Relaxed surfaces of W2NbO8 (P212121)

Miller indices refer to the conventional cell with roughly a = 7.8 Å, b = 3.8 Å, c = 20.3 Å. A slab's termination, or an adsorbate's site, needn't be the most stable one. Unless it was free, the lattice is the bulk crystal's, which may come from another functional.

A (001) slab with OH added as an adsorbate (1 H, 8 Nb, 65 O and 16 W atoms, net moment 5 μB), relaxed in r2SCAN+U with the first 28 atoms held:
90
Lattice="7.6938 0 0 0 7.8212 0 0 0 33.4434" pbc="T T F"
O 4.804 1.732 6.162
O 0.962 1.779 6.231
O 2.886 3.813 6.189
O 6.722 3.811 6.187
O 4.804 5.872 6.188
O 0.955 5.859 6.289
O 2.825 7.697 6.532
O 6.769 7.702 6.546
W 4.775 0.009 6.639
Nb 0.921 4.022 6.626
Nb 4.77 4.019 6.598
W 0.935 0.055 6.725
O 0.936 3.929 8.43
O 4.787 3.962 8.399
O 4.791 0.022 8.466
O 0.955 0.111 8.495
O 4.802 1.976 10.342
O 2.878 3.894 10.322
O 6.729 3.9 10.323
O 0.95 1.967 10.408
W 1.079 3.727 10.443
W 4.928 3.734 10.429
O 0.935 5.862 10.359
O 4.778 5.851 10.355
W 0.948 7.626 10.436
W 4.793 7.623 10.359
O 2.887 7.801 10.428
O 6.687 7.795 10.423
O 4.816 3.93 12.248
O 0.94 0.048 12.345
O 4.791 0.064 12.303
O 0.957 3.956 12.259
Nb 4.784 0.287 14.111
Nb 0.937 0.298 14.153
O 0.954 2.102 14.204
O 4.781 2.094 14.196
W 4.798 4.144 14.217
W 0.911 4.154 14.224
O 0.932 5.904 14.2
O 4.801 5.895 14.169
O 2.869 0.018 14.612
O 6.704 0.04 14.616
O 2.86 3.901 14.667
O 6.707 3.882 14.693
O 0.925 3.928 16.308
O 4.787 3.928 16.3
O 0.938 7.783 16.299
O 4.784 7.778 16.294
O 2.848 1.899 16.737
W 2.86 3.648 16.725
O 2.85 5.719 16.727
O 6.691 5.732 16.729
Nb 2.872 7.515 16.745
O 6.683 1.918 16.788
Nb 6.708 7.533 16.754
W 6.706 3.672 16.851
O 2.889 7.767 18.582
O 6.73 7.764 18.59
O 2.889 3.876 18.668
O 6.775 3.879 18.755
O 0.99 0.023 20.485
O 4.831 0.024 20.487
W 2.878 0.184 20.463
W 6.724 0.184 20.475
O 2.925 1.942 20.534
W 3.019 4.105 20.478
O 2.939 5.873 20.545
O 6.777 1.939 20.58
O 4.823 3.938 20.596
O 6.79 5.885 20.607
O 1.011 3.945 20.656
W 6.876 4.112 20.687
O 2.909 7.742 22.445
O 6.757 7.78 22.449
O 2.911 3.811 22.466
O 6.714 3.912 22.548
W 3.011 7.759 24.2
W 6.867 7.791 24.202
Nb 2.937 3.722 24.263
O 0.982 0.084 24.431
O 4.813 0.076 24.435
Nb 6.82 3.768 24.608
O 2.861 1.855 24.666
O 6.71 1.86 24.666
O 0.985 3.96 24.699
O 4.705 3.987 24.68
O 2.853 6.049 24.683
O 6.711 6.083 24.652
O 6.642 4.015 26.496
H 5.794 4.268 26.868

A (001) slab (8 Nb, 64 O and 16 W atoms, net moment 4 μB), relaxed in r2SCAN+U with the first 28 atoms held:
88
Lattice="7.6938 0 0 0 7.8212 0 0 0 33.4434" pbc="T T F"
O 4.804 1.732 6.162
O 0.962 1.779 6.231
O 2.886 3.813 6.189
O 6.722 3.811 6.187
O 4.804 5.872 6.188
O 0.955 5.859 6.289
O 2.825 7.697 6.532
O 6.769 7.702 6.546
W 4.775 0.009 6.639
Nb 0.921 4.022 6.626
Nb 4.77 4.019 6.598
W 0.935 0.055 6.725
O 0.936 3.929 8.43
O 4.787 3.962 8.399
O 4.791 0.022 8.466
O 0.955 0.111 8.495
O 4.802 1.976 10.342
O 2.878 3.894 10.322
O 6.729 3.9 10.323
O 0.95 1.967 10.408
W 1.079 3.727 10.443
W 4.928 3.734 10.429
O 0.935 5.862 10.359
O 4.778 5.851 10.355
W 0.948 7.626 10.436
W 4.793 7.623 10.359
O 2.887 7.801 10.428
O 6.687 7.795 10.423
O 4.809 3.93 12.245
O 4.782 0.062 12.31
O 0.961 3.957 12.257
O 0.948 0.046 12.351
Nb 4.781 0.283 14.123
Nb 0.932 0.294 14.165
O 0.957 2.103 14.206
O 4.772 2.095 14.199
W 4.781 4.141 14.204
W 0.924 4.153 14.21
O 0.947 5.902 14.201
O 4.779 5.892 14.17
O 6.7 0.033 14.606
O 6.705 3.883 14.649
O 2.865 0.03 14.651
O 2.858 3.899 14.686
O 0.932 3.931 16.289
O 4.779 3.934 16.283
O 0.935 7.797 16.323
O 4.777 7.79 16.321
O 6.684 1.93 16.745
W 2.861 3.681 16.743
O 6.69 5.725 16.698
O 2.848 1.933 16.802
W 6.708 3.691 16.761
O 2.844 5.736 16.77
Nb 2.867 7.542 16.804
Nb 6.703 7.548 16.8
O 6.717 7.709 18.607
O 2.875 7.778 18.644
O 2.897 3.914 18.72
O 6.769 3.863 18.68
W 2.874 0.192 20.546
W 6.866 3.822 20.524
W 2.999 4.114 20.523
O 0.914 0.009 20.58
O 4.862 0.003 20.595
O 2.912 1.948 20.627
O 6.747 1.999 20.598
O 6.745 5.768 20.615
O 2.912 5.887 20.638
W 6.722 7.697 20.555
O 1.008 3.902 20.659
O 4.794 3.923 20.653
O 2.869 3.879 22.591
O 6.723 3.859 22.632
O 2.872 7.782 22.568
O 6.75 7.773 22.608
W 2.963 7.792 24.312
W 6.814 7.789 24.342
Nb 2.861 3.793 24.375
Nb 6.712 3.802 24.402
O 0.923 0.087 24.631
O 4.766 0.092 24.608
O 2.808 1.903 24.731
O 6.655 1.91 24.757
O 0.901 3.98 24.837
O 4.719 3.978 24.833
O 6.655 6.043 24.791
O 2.814 6.055 24.759

A (001) slab with O added as an adsorbate (8 Nb, 65 O and 16 W atoms, net moment 4 μB), relaxed in r2SCAN+U with the first 28 atoms held:
89
Lattice="7.6938 0 0 0 7.8212 0 0 0 33.4434" pbc="T T F"
O 4.804 1.732 6.162
O 0.962 1.779 6.231
O 2.886 3.813 6.189
O 6.722 3.811 6.187
O 4.804 5.872 6.188
O 0.955 5.859 6.289
O 2.825 7.697 6.532
O 6.769 7.702 6.546
W 4.775 0.009 6.639
Nb 0.921 4.022 6.626
Nb 4.77 4.019 6.598
W 0.935 0.055 6.725
O 0.936 3.929 8.43
O 4.787 3.962 8.399
O 4.791 0.022 8.466
O 0.955 0.111 8.495
O 4.802 1.976 10.342
O 2.878 3.894 10.322
O 6.729 3.9 10.323
O 0.95 1.967 10.408
W 1.079 3.727 10.443
W 4.928 3.734 10.429
O 0.935 5.862 10.359
O 4.778 5.851 10.355
W 0.948 7.626 10.436
W 4.793 7.623 10.359
O 2.887 7.801 10.428
O 6.687 7.795 10.423
O 4.808 3.934 12.247
O 0.94 0.039 12.35
O 4.792 0.054 12.308
O 0.966 3.96 12.261
Nb 4.789 0.278 14.121
Nb 0.933 0.288 14.163
O 0.956 2.097 14.206
O 4.785 2.089 14.195
W 0.911 4.144 14.204
W 4.798 4.132 14.198
O 0.962 5.893 14.217
O 4.779 5.885 14.185
O 2.871 0.022 14.622
O 6.705 0.024 14.616
O 6.709 3.898 14.628
O 2.862 3.896 14.681
O 0.874 3.899 16.325
O 4.842 3.896 16.312
O 0.939 7.793 16.319
O 4.785 7.794 16.313
O 2.85 1.919 16.724
O 6.698 1.936 16.728
W 2.865 3.667 16.745
O 2.854 5.707 16.725
O 6.694 5.741 16.71
Nb 2.874 7.521 16.765
Nb 6.708 7.552 16.807
W 6.709 3.695 16.88
O 6.712 3.864 18.609
O 2.877 7.772 18.582
O 6.711 7.775 18.623
O 2.904 3.847 18.681
O 0.963 0.025 20.513
O 4.812 0.026 20.532
W 2.853 0.184 20.494
W 3.008 4.096 20.523
O 2.928 5.86 20.512
W 6.699 0.185 20.571
O 2.909 1.94 20.552
O 6.748 1.958 20.599
O 0.962 3.932 20.583
O 4.836 3.929 20.597
O 6.758 5.885 20.652
W 6.849 4.106 20.877
O 2.865 7.694 22.427
O 6.745 0.027 22.527
O 2.866 3.87 22.454
O 6.765 3.952 22.592
W 2.993 7.745 24.194
W 6.867 0.061 24.324
Nb 2.861 3.732 24.316
O 0.995 0.086 24.432
O 4.776 0.081 24.389
O 2.849 1.87 24.611
O 2.855 6.047 24.69
O 1.018 3.973 24.802
O 4.691 3.979 24.78
O 6.692 1.804 24.917
O 6.691 6.179 24.928
Nb 6.713 3.933 25.128
O 6.702 3.958 26.81

A (001) slab with O added as an adsorbate (8 Nb, 65 O and 16 W atoms, net moment 4 μB), relaxed in r2SCAN+U with the first 28 atoms held:
89
Lattice="7.6938 0 0 0 7.8212 0 0 0 33.4434" pbc="T T F"
O 4.804 1.732 6.162
O 0.962 1.779 6.231
O 2.886 3.813 6.189
O 6.722 3.811 6.187
O 4.804 5.872 6.188
O 0.955 5.859 6.289
O 2.825 7.697 6.532
O 6.769 7.702 6.546
W 4.775 0.009 6.639
Nb 0.921 4.022 6.626
Nb 4.77 4.019 6.598
W 0.935 0.055 6.725
O 0.936 3.929 8.43
O 4.787 3.962 8.399
O 4.791 0.022 8.466
O 0.955 0.111 8.495
O 4.802 1.976 10.342
O 2.878 3.894 10.322
O 6.729 3.9 10.323
O 0.95 1.967 10.408
W 1.079 3.727 10.443
W 4.928 3.734 10.429
O 0.935 5.862 10.359
O 4.778 5.851 10.355
W 0.948 7.626 10.436
W 4.793 7.623 10.359
O 2.887 7.801 10.428
O 6.687 7.795 10.423
O 4.809 3.935 12.248
O 0.939 0.041 12.35
O 4.79 0.057 12.307
O 0.965 3.961 12.261
Nb 4.784 0.281 14.12
Nb 0.931 0.292 14.162
O 0.96 2.1 14.206
O 4.773 2.092 14.196
W 0.908 4.146 14.205
W 4.797 4.136 14.198
O 0.949 5.896 14.217
O 4.783 5.888 14.184
O 2.867 0.019 14.622
O 6.701 0.038 14.616
O 6.706 3.891 14.629
O 2.859 3.908 14.683
O 0.872 3.903 16.324
O 4.838 3.902 16.313
O 0.935 7.799 16.318
O 4.78 7.799 16.313
O 2.845 1.925 16.72
O 6.694 1.945 16.741
W 2.862 3.672 16.746
O 2.847 5.712 16.734
O 6.691 5.749 16.7
Nb 2.869 7.527 16.767
Nb 6.704 7.559 16.803
W 6.707 3.705 16.882
O 6.711 3.889 18.61
O 2.875 7.784 18.583
O 6.708 7.772 18.621
O 2.909 3.844 18.684
O 0.964 0.038 20.51
O 4.812 0.033 20.531
W 2.853 0.188 20.496
W 3.013 4.1 20.525
O 2.927 5.863 20.506
W 6.699 0.203 20.565
O 2.913 1.944 20.56
O 6.747 1.976 20.578
O 0.963 3.941 20.584
O 4.84 3.941 20.602
O 6.762 5.9 20.669
W 6.853 4.119 20.881
O 2.863 7.677 22.424
O 6.746 0.083 22.521
O 2.868 3.866 22.457
O 6.773 3.957 22.596
W 2.998 7.725 24.192
W 6.869 0.093 24.318
Nb 2.868 3.712 24.318
O 4.785 0.045 24.373
O 0.996 0.057 24.42
O 2.859 1.848 24.614
O 2.859 6.037 24.706
O 1.026 3.975 24.799
O 4.695 3.981 24.774
O 6.697 1.767 24.929
O 6.698 6.16 24.949
Nb 6.721 4.107 25.129
O 6.711 4.002 26.808

A (001) slab (8 Nb, 64 O and 16 W atoms, net moment 6 μB), relaxed in r2SCAN+U with the first 28 atoms held:
88
Lattice="7.6938 0 0 0 7.8212 0 0 0 33.4434" pbc="T T F"
O 4.804 1.732 6.162
O 0.962 1.779 6.231
O 2.886 3.813 6.189
O 6.722 3.811 6.187
O 4.804 5.872 6.188
O 0.955 5.859 6.289
O 2.825 7.697 6.532
O 6.769 7.702 6.546
W 4.775 0.009 6.639
Nb 0.921 4.022 6.626
Nb 4.77 4.019 6.598
W 0.935 0.055 6.725
O 0.936 3.929 8.43
O 4.787 3.962 8.399
O 4.791 0.022 8.466
O 0.955 0.111 8.495
O 4.802 1.976 10.342
O 2.878 3.894 10.322
O 6.729 3.9 10.323
O 0.95 1.967 10.408
W 1.079 3.727 10.443
W 4.928 3.734 10.429
O 0.935 5.862 10.359
O 4.778 5.851 10.355
W 0.948 7.626 10.436
W 4.793 7.623 10.359
O 2.887 7.801 10.428
O 6.687 7.795 10.423
O 4.81 3.933 12.248
O 4.793 0.055 12.308
O 0.965 3.96 12.262
O 0.936 0.04 12.35
Nb 4.781 0.274 14.123
Nb 0.937 0.285 14.166
O 0.949 2.098 14.211
O 4.789 2.09 14.201
W 0.915 4.138 14.202
W 4.797 4.127 14.195
O 0.946 5.888 14.22
O 4.793 5.88 14.187
O 2.869 0.019 14.603
O 6.703 0.03 14.624
O 2.863 3.892 14.665
O 6.709 3.892 14.658
O 0.873 3.907 16.33
O 4.846 3.907 16.318
O 0.94 7.809 16.325
O 4.778 7.807 16.32
O 2.851 1.944 16.724
O 6.698 1.96 16.748
W 2.869 3.709 16.746
O 2.848 5.713 16.706
O 6.693 5.752 16.723
Nb 2.869 7.559 16.805
Nb 6.705 7.574 16.811
W 6.712 3.723 16.861
O 6.719 3.891 18.624
O 2.874 7.713 18.604
O 6.709 7.783 18.621
O 2.915 3.837 18.675
W 3.008 3.808 20.515
W 6.719 0.04 20.576
O 2.89 1.974 20.599
O 0.919 3.878 20.626
O 4.858 3.871 20.636
O 2.884 5.722 20.61
W 2.872 7.689 20.568
O 1.012 7.787 20.6
O 4.741 7.789 20.603
O 6.736 1.881 20.651
W 6.824 3.971 20.686
O 6.734 5.914 20.66
O 6.729 0.025 22.638
O 2.863 3.798 22.625
O 2.88 7.688 22.623
O 6.715 3.973 22.672
W 6.797 0.059 24.373
Nb 2.858 3.694 24.403
W 2.945 7.671 24.357
Nb 6.703 4.049 24.465
O 2.797 1.809 24.738
O 0.918 7.788 24.671
O 4.75 7.787 24.667
O 6.656 1.815 24.798
O 2.802 5.92 24.782
O 6.648 5.954 24.808
O 0.873 3.883 24.885
O 4.729 3.875 24.879

A (001) slab with O2H added as an adsorbate (1 H, 8 Nb, 66 O and 16 W atoms, net moment 5 μB), relaxed in r2SCAN+U with the first 28 atoms held:
91
Lattice="7.6938 0 0 0 7.8212 0 0 0 33.4434" pbc="T T F"
O 4.804 1.732 6.162
O 0.962 1.779 6.231
O 2.886 3.813 6.189
O 6.722 3.811 6.187
O 4.804 5.872 6.188
O 0.955 5.859 6.289
O 2.825 7.697 6.532
O 6.769 7.702 6.546
W 4.775 0.009 6.639
Nb 0.921 4.022 6.626
Nb 4.77 4.019 6.598
W 0.935 0.055 6.725
O 0.936 3.929 8.43
O 4.787 3.962 8.399
O 4.791 0.022 8.466
O 0.955 0.111 8.495
O 4.802 1.976 10.342
O 2.878 3.894 10.322
O 6.729 3.9 10.323
O 0.95 1.967 10.408
W 1.079 3.727 10.443
W 4.928 3.734 10.429
O 0.935 5.862 10.359
O 4.778 5.851 10.355
W 0.948 7.626 10.436
W 4.793 7.623 10.359
O 2.887 7.801 10.428
O 6.687 7.795 10.423
O 4.815 3.93 12.248
O 0.941 0.047 12.345
O 4.79 0.064 12.303
O 0.957 3.957 12.259
Nb 4.781 0.288 14.111
Nb 0.938 0.298 14.153
O 0.958 2.103 14.203
O 4.777 2.094 14.196
W 4.797 4.144 14.216
W 0.912 4.154 14.223
O 0.929 5.904 14.201
O 4.803 5.895 14.168
O 2.868 0.015 14.614
O 6.703 0.043 14.615
O 2.86 3.905 14.67
O 6.707 3.878 14.689
O 0.925 3.926 16.305
O 4.787 3.929 16.3
O 0.937 7.786 16.301
O 4.783 7.778 16.294
O 2.85 1.902 16.737
W 2.86 3.652 16.729
O 2.847 5.721 16.736
O 6.693 5.731 16.721
O 6.684 1.916 16.784
W 6.707 3.671 16.843
Nb 2.872 7.518 16.752
Nb 6.706 7.532 16.751
O 2.89 7.774 18.585
O 6.72 7.76 18.588
O 2.888 3.874 18.675
O 6.777 3.882 18.744
O 0.977 0.025 20.479
O 4.833 0.021 20.499
W 2.866 0.184 20.472
W 6.714 0.185 20.472
W 3.017 4.105 20.486
O 2.934 5.874 20.547
O 2.925 1.941 20.551
O 6.77 1.942 20.559
O 4.821 3.942 20.595
O 6.791 5.884 20.602
O 1.013 3.94 20.657
W 6.877 4.112 20.671
O 6.757 7.795 22.445
O 2.919 3.828 22.488
O 6.714 3.896 22.527
O 2.877 7.736 22.452
W 2.986 7.753 24.207
W 6.849 7.794 24.201
Nb 2.888 3.732 24.284
O 4.783 0.062 24.435
O 0.959 0.09 24.456
Nb 6.734 3.77 24.57
O 0.938 3.946 24.637
O 6.687 6.08 24.624
O 6.655 1.849 24.665
O 2.841 1.861 24.66
O 4.703 3.969 24.727
O 2.825 6.038 24.683
O 6.713 4.043 26.503
O 0.158 4.528 27.203
H 7.429 4.833 28.017

A (001) slab with O2H added as an adsorbate (1 H, 8 Nb, 66 O and 16 W atoms, net moment 5 μB), relaxed in r2SCAN+U with the first 28 atoms held:
91
Lattice="7.6938 0 0 0 7.8212 0 0 0 33.4434" pbc="T T F"
O 4.804 1.732 6.162
O 0.962 1.779 6.231
O 2.886 3.813 6.189
O 6.722 3.811 6.187
O 4.804 5.872 6.188
O 0.955 5.859 6.289
O 2.825 7.697 6.532
O 6.769 7.702 6.546
W 4.775 0.009 6.639
Nb 0.921 4.022 6.626
Nb 4.77 4.019 6.598
W 0.935 0.055 6.725
O 0.936 3.929 8.43
O 4.787 3.962 8.399
O 4.791 0.022 8.466
O 0.955 0.111 8.495
O 4.802 1.976 10.342
O 2.878 3.894 10.322
O 6.729 3.9 10.323
O 0.95 1.967 10.408
W 1.079 3.727 10.443
W 4.928 3.734 10.429
O 0.935 5.862 10.359
O 4.778 5.851 10.355
W 0.948 7.626 10.436
W 4.793 7.623 10.359
O 2.887 7.801 10.428
O 6.687 7.795 10.423
O 4.814 3.928 12.247
O 0.941 0.046 12.345
O 4.791 0.063 12.303
O 0.957 3.956 12.26
Nb 4.782 0.284 14.111
Nb 0.938 0.296 14.152
O 0.954 2.099 14.202
O 4.782 2.091 14.196
W 4.8 4.139 14.22
W 0.912 4.152 14.226
O 0.933 5.901 14.2
O 4.8 5.89 14.168
O 2.869 0.016 14.611
O 6.703 0.037 14.615
O 2.861 3.894 14.668
O 6.709 3.878 14.696
O 0.927 3.923 16.311
O 4.789 3.924 16.301
O 0.938 7.779 16.299
O 4.784 7.776 16.293
O 2.846 1.895 16.743
W 2.863 3.644 16.727
O 2.85 5.714 16.719
O 6.693 5.729 16.726
Nb 2.872 7.51 16.746
Nb 6.707 7.529 16.749
O 6.691 1.916 16.789
W 6.707 3.67 16.855
O 2.887 7.749 18.582
O 6.718 7.761 18.585
O 2.927 3.88 18.668
O 6.746 3.878 18.759
O 0.979 0.02 20.472
O 4.828 0.021 20.493
W 2.863 0.178 20.464
W 6.711 0.182 20.468
O 2.922 1.936 20.519
W 3.021 4.099 20.483
O 6.771 1.939 20.581
O 1.008 3.941 20.614
O 4.824 3.933 20.646
O 2.939 5.867 20.558
O 6.785 5.879 20.602
W 6.877 4.109 20.69
O 2.874 7.754 22.447
O 6.763 7.769 22.432
O 2.845 3.78 22.452
O 6.778 3.925 22.569
W 2.986 7.761 24.204
W 6.841 7.772 24.186
Nb 2.935 3.717 24.25
O 4.795 0.063 24.412
O 0.956 0.088 24.45
O 6.65 1.854 24.605
Nb 6.819 3.744 24.604
O 4.712 3.977 24.571
O 6.69 6.064 24.605
O 2.853 1.855 24.694
O 0.997 3.988 24.738
O 2.843 6.051 24.685
O 6.491 4.33 26.473
O 7.275 3.188 26.877
H 0.462 3.581 26.998

A (001) slab with O2H added as an adsorbate (1 H, 8 Nb, 66 O and 16 W atoms, net moment 5 μB), relaxed in r2SCAN+U with the first 28 atoms held:
91
Lattice="7.6938 0 0 0 7.8212 0 0 0 33.4434" pbc="T T F"
O 4.804 1.732 6.162
O 0.962 1.779 6.231
O 2.886 3.813 6.189
O 6.722 3.811 6.187
O 4.804 5.872 6.188
O 0.955 5.859 6.289
O 2.825 7.697 6.532
O 6.769 7.702 6.546
W 4.775 0.009 6.639
Nb 0.921 4.022 6.626
Nb 4.77 4.019 6.598
W 0.935 0.055 6.725
O 0.936 3.929 8.43
O 4.787 3.962 8.399
O 4.791 0.022 8.466
O 0.955 0.111 8.495
O 4.802 1.976 10.342
O 2.878 3.894 10.322
O 6.729 3.9 10.323
O 0.95 1.967 10.408
W 1.079 3.727 10.443
W 4.928 3.734 10.429
O 0.935 5.862 10.359
O 4.778 5.851 10.355
W 0.948 7.626 10.436
W 4.793 7.623 10.359
O 2.887 7.801 10.428
O 6.687 7.795 10.423
O 4.816 3.93 12.248
O 0.942 0.047 12.344
O 4.789 0.064 12.301
O 0.958 3.957 12.26
Nb 4.779 0.288 14.109
Nb 0.939 0.298 14.152
O 0.96 2.102 14.203
O 4.776 2.094 14.195
W 4.799 4.143 14.218
W 0.913 4.153 14.226
O 0.929 5.903 14.202
O 4.804 5.895 14.167
O 2.868 0.014 14.611
O 6.703 0.048 14.61
O 2.862 3.903 14.672
O 6.708 3.876 14.695
O 0.926 3.924 16.312
O 4.787 3.93 16.302
O 0.936 7.787 16.299
O 4.783 7.78 16.287
O 2.856 1.899 16.742
W 2.863 3.649 16.732
O 2.849 5.717 16.73
O 6.701 5.732 16.705
Nb 6.703 7.531 16.738
O 6.698 1.922 16.8
Nb 2.87 7.514 16.752
W 6.708 3.676 16.852
O 6.682 7.747 18.576
O 2.879 7.756 18.584
O 2.842 3.871 18.68
O 6.657 3.916 18.753
O 0.917 0.024 20.449
O 4.8 0.024 20.501
W 2.856 0.175 20.472
W 6.703 0.202 20.45
O 2.86 1.933 20.543
O 6.703 1.962 20.522
W 2.717 4.094 20.492
O 0.92 3.938 20.613
O 2.839 5.862 20.557
O 6.681 5.887 20.626
O 4.734 3.938 20.66
W 6.551 4.119 20.686
O 6.76 0.044 22.41
O 2.806 3.779 22.48
O 2.823 7.712 22.456
O 6.68 3.908 22.566
W 2.94 7.684 24.209
W 6.803 7.793 24.162
Nb 2.827 3.652 24.276
O 6.613 6.014 24.401
O 0.902 0.008 24.506
O 4.733 7.819 24.452
O 6.61 1.817 24.551
Nb 6.679 3.823 24.584
O 2.781 1.781 24.667
O 4.642 3.858 24.704
O 2.781 5.958 24.654
O 0.919 3.852 24.757
O 6.627 4.686 26.381
O 6.781 3.312 26.791
H 0.048 3.251 26.938

A (001) slab with O2H added as an adsorbate (1 H, 8 Nb, 66 O and 16 W atoms, net moment 5 μB), relaxed in r2SCAN+U with the first 28 atoms held:
91
Lattice="7.6938 0 0 0 7.8212 0 0 0 33.4434" pbc="T T F"
O 4.804 1.732 6.162
O 0.962 1.779 6.231
O 2.886 3.813 6.189
O 6.722 3.811 6.187
O 4.804 5.872 6.188
O 0.955 5.859 6.289
O 2.825 7.697 6.532
O 6.769 7.702 6.546
W 4.775 0.009 6.639
Nb 0.921 4.022 6.626
Nb 4.77 4.019 6.598
W 0.935 0.055 6.725
O 0.936 3.929 8.43
O 4.787 3.962 8.399
O 4.791 0.022 8.466
O 0.955 0.111 8.495
O 4.802 1.976 10.342
O 2.878 3.894 10.322
O 6.729 3.9 10.323
O 0.95 1.967 10.408
W 1.079 3.727 10.443
W 4.928 3.734 10.429
O 0.935 5.862 10.359
O 4.778 5.851 10.355
W 0.948 7.626 10.436
W 4.793 7.623 10.359
O 2.887 7.801 10.428
O 6.687 7.795 10.423
O 4.815 3.93 12.247
O 0.94 0.047 12.345
O 4.789 0.064 12.303
O 0.958 3.956 12.259
Nb 4.78 0.287 14.112
Nb 0.935 0.298 14.154
O 0.955 2.102 14.203
O 4.78 2.094 14.196
W 4.798 4.144 14.216
W 0.915 4.154 14.223
O 0.933 5.903 14.2
O 4.799 5.895 14.168
O 2.866 0.018 14.615
O 6.701 0.039 14.615
O 2.862 3.901 14.669
O 6.708 3.882 14.689
O 0.927 3.926 16.306
O 4.787 3.929 16.299
O 0.935 7.783 16.301
O 4.781 7.778 16.294
O 2.856 1.901 16.741
W 2.862 3.65 16.729
O 2.852 5.719 16.732
O 6.699 5.73 16.723
O 6.699 1.915 16.782
W 6.71 3.669 16.84
Nb 2.867 7.516 16.751
Nb 6.702 7.53 16.753
O 2.858 7.769 18.586
O 6.688 7.761 18.589
O 2.822 3.875 18.675
O 6.673 3.88 18.745
O 0.923 0.022 20.481
O 4.775 0.024 20.499
W 2.842 0.184 20.471
W 6.689 0.184 20.474
O 2.851 1.943 20.547
W 2.714 4.102 20.487
O 6.697 1.943 20.565
O 0.921 3.938 20.625
O 4.73 3.936 20.622
O 2.835 5.87 20.551
O 6.675 5.881 20.602
W 6.546 4.109 20.668
O 6.712 7.79 22.448
O 2.845 3.823 22.485
O 6.657 3.897 22.531
O 2.836 7.735 22.452
W 2.941 7.745 24.207
W 6.802 7.788 24.203
Nb 2.841 3.722 24.282
O 4.735 0.06 24.442
O 0.911 0.075 24.461
Nb 6.695 3.769 24.572
O 6.63 6.071 24.628
O 6.613 1.845 24.657
O 2.784 1.853 24.658
O 0.892 3.947 24.655
O 4.65 3.951 24.716
O 2.78 6.029 24.676
O 6.647 4.029 26.506
O 0.091 4.459 27.243
H 7.354 4.708 28.072

A (001) slab (8 Nb, 64 O and 16 W atoms, net moment 4 μB), relaxed in r2SCAN+U with the first 28 atoms held:
88
Lattice="7.6938 0 0 0 7.8212 0 0 0 33.4434" pbc="T T F"
O 4.804 1.732 6.162
O 0.962 1.779 6.231
O 2.886 3.813 6.189
O 6.722 3.811 6.187
O 4.804 5.872 6.188
O 0.955 5.859 6.289
O 2.825 7.697 6.532
O 6.769 7.702 6.546
W 4.775 0.009 6.639
Nb 0.921 4.022 6.626
Nb 4.77 4.019 6.598
W 0.935 0.055 6.725
O 0.936 3.929 8.43
O 4.787 3.962 8.399
O 4.791 0.022 8.466
O 0.955 0.111 8.495
O 4.802 1.976 10.342
O 2.878 3.894 10.322
O 6.729 3.9 10.323
O 0.95 1.967 10.408
W 1.079 3.727 10.443
W 4.928 3.734 10.429
O 0.935 5.862 10.359
O 4.778 5.851 10.355
W 0.948 7.626 10.436
W 4.793 7.623 10.359
O 2.887 7.801 10.428
O 6.687 7.795 10.423
O 4.809 3.93 12.244
O 4.783 0.062 12.309
O 0.96 3.957 12.257
O 0.948 0.047 12.351
Nb 4.782 0.283 14.123
Nb 0.933 0.295 14.165
O 0.953 2.103 14.207
O 4.777 2.095 14.199
W 4.779 4.141 14.202
W 0.923 4.153 14.211
O 0.95 5.902 14.201
O 4.776 5.893 14.17
O 6.701 0.03 14.606
O 6.704 3.888 14.649
O 2.866 0.033 14.651
O 2.857 3.895 14.684
O 0.929 3.932 16.29
O 4.775 3.933 16.281
O 0.937 7.794 16.323
O 4.78 7.792 16.321
O 6.7 1.931 16.74
W 2.857 3.679 16.742
O 6.695 5.726 16.704
O 2.848 1.931 16.804
W 6.701 3.692 16.76
O 2.849 5.735 16.766
Nb 2.868 7.54 16.803
Nb 6.704 7.549 16.801
O 6.707 7.722 18.607
O 2.871 7.771 18.644
O 2.842 3.913 18.719
O 6.654 3.861 18.68
W 2.872 0.185 20.546
W 6.561 3.834 20.523
W 2.738 4.106 20.523
O 2.863 1.94 20.625
O 6.694 1.993 20.601
O 6.699 5.76 20.611
O 2.843 5.878 20.643
W 6.717 7.72 20.556
O 0.893 7.815 20.581
O 4.838 7.806 20.596
O 0.947 3.904 20.652
O 4.729 3.888 20.663
O 2.833 3.872 22.595
O 6.673 3.861 22.636
O 2.864 7.782 22.57
O 6.73 7.779 22.61
W 2.948 7.792 24.314
W 6.797 7.792 24.344
Nb 2.827 3.792 24.378
Nb 6.675 3.804 24.405
O 0.906 0.088 24.631
O 4.748 0.093 24.615
O 2.788 1.902 24.735
O 6.637 1.91 24.762
O 0.88 3.981 24.833
O 4.699 3.978 24.837
O 6.636 6.047 24.792
O 2.796 6.055 24.76
